Relaxed structures: Fm-3m Al(100) on Pnma CoB(210)

4 cells of Al(100) on 1 of CoB(210), with [001] along [001]; the film is strained by −0.2% and −2.5% in the plane and +1.6% along its normal. The learned potential PET-MAD placed the film on the substrate, for up to three pairs of terminations. DFT then relaxed up to 6 Å on each side of the interface, with the rest of the substrate held and the rest of the film rigid, and the same atoms of each slab alone.

The interface (Al24B24Co24), relaxed in r2SCAN+rVV10:
72
Lattice="3.88 0 0 0 7.941 0 0 0 35.84" pbc="T T F"
B 1.413 2.435 6.808
B 0.525 6.405 6.809
Co 1.416 0.378 7.026
Co 0.523 4.349 7.024
Co 3.382 1.994 7.343
B 2.442 3.846 7.288
Co 2.438 5.965 7.342
B 3.377 7.818 7.287
B 0.469 0.764 8.699
B 1.47 4.734 8.698
Co 1.45 2.655 8.864
Co 0.49 6.626 8.865
Co 2.44 0.284 9.29
Co 3.38 4.254 9.29
B 3.393 2.159 9.39
B 2.426 6.129 9.39
B 0.481 3.077 10.656
B 1.459 7.047 10.656
Co 0.487 0.973 10.793
Co 1.454 4.943 10.793
Co 2.434 2.596 11.21
Co 3.386 6.566 11.21
B 2.427 0.478 11.368
B 3.393 4.449 11.368
B 1.453 1.429 12.6
B 0.487 5.4 12.6
Co 0.494 3.282 12.758
Co 1.446 7.252 12.758
Co 3.387 0.951 13.17
Co 2.433 4.923 13.168
B 2.426 2.808 13.311
B 3.393 6.78 13.311
B 1.455 3.749 14.553
B 0.483 7.719 14.558
Co 1.46 1.629 14.712
Co 0.48 5.601 14.709
Co 3.392 3.28 15.124
Co 2.425 7.25 15.129
B 3.41 1.154 15.277
B 2.405 5.126 15.272
B 0.516 2.081 16.522
B 1.421 6.049 16.53
Co 1.463 3.941 16.745
Co 0.475 7.913 16.754
Co 2.458 1.631 17.08
Co 3.36 5.595 17.064
B 3.409 3.464 17.153
B 2.409 7.425 17.162
Al 0.867 2.408 18.788
Al 0.978 6.399 18.807
Al 2.87 0.46 19.082
Al 2.847 4.423 19.056
Al 0.923 4.434 20.945
Al 0.914 0.467 20.959
Al 2.846 2.446 20.966
Al 2.873 6.409 20.963
Al 2.858 0.453 22.998
Al 0.916 2.437 22.978
Al 2.859 4.425 22.996
Al 0.921 6.405 22.977
Al 0.919 0.451 25.046
Al 2.859 2.436 25.046
Al 0.919 4.421 25.046
Al 2.859 6.407 25.046
Al 2.859 0.45 27.082
Al 0.919 2.436 27.082
Al 2.859 4.421 27.082
Al 0.919 6.406 27.082
Al 0.92 0.449 29.132
Al 2.86 2.435 29.132
Al 0.92 4.42 29.132
Al 2.86 6.405 29.132

The strained slab of Fm-3m Al(100) alone (Al24), relaxed in r2SCAN+rVV10:
24
Lattice="3.88 0 0 0 7.941 0 0 0 24" pbc="T T F"
Al 2.852 0.466 6.867
Al 0.912 2.451 6.867
Al 2.852 4.437 6.867
Al 0.912 6.422 6.867
Al 0.912 0.466 8.918
Al 2.852 2.451 8.918
Al 0.912 4.437 8.918
Al 2.852 6.422 8.918
Al 2.852 0.466 10.951
Al 0.911 2.451 10.951
Al 2.852 4.436 10.951
Al 0.911 6.422 10.951
Al 0.911 0.466 13.017
Al 2.851 2.451 13.017
Al 0.911 4.436 13.017
Al 2.851 6.421 13.017
Al 2.851 0.465 15.053
Al 0.911 2.45 15.053
Al 2.851 4.436 15.053
Al 0.911 6.421 15.053
Al 0.912 0.464 17.104
Al 2.852 2.449 17.104
Al 0.912 4.435 17.104
Al 2.852 6.42 17.104
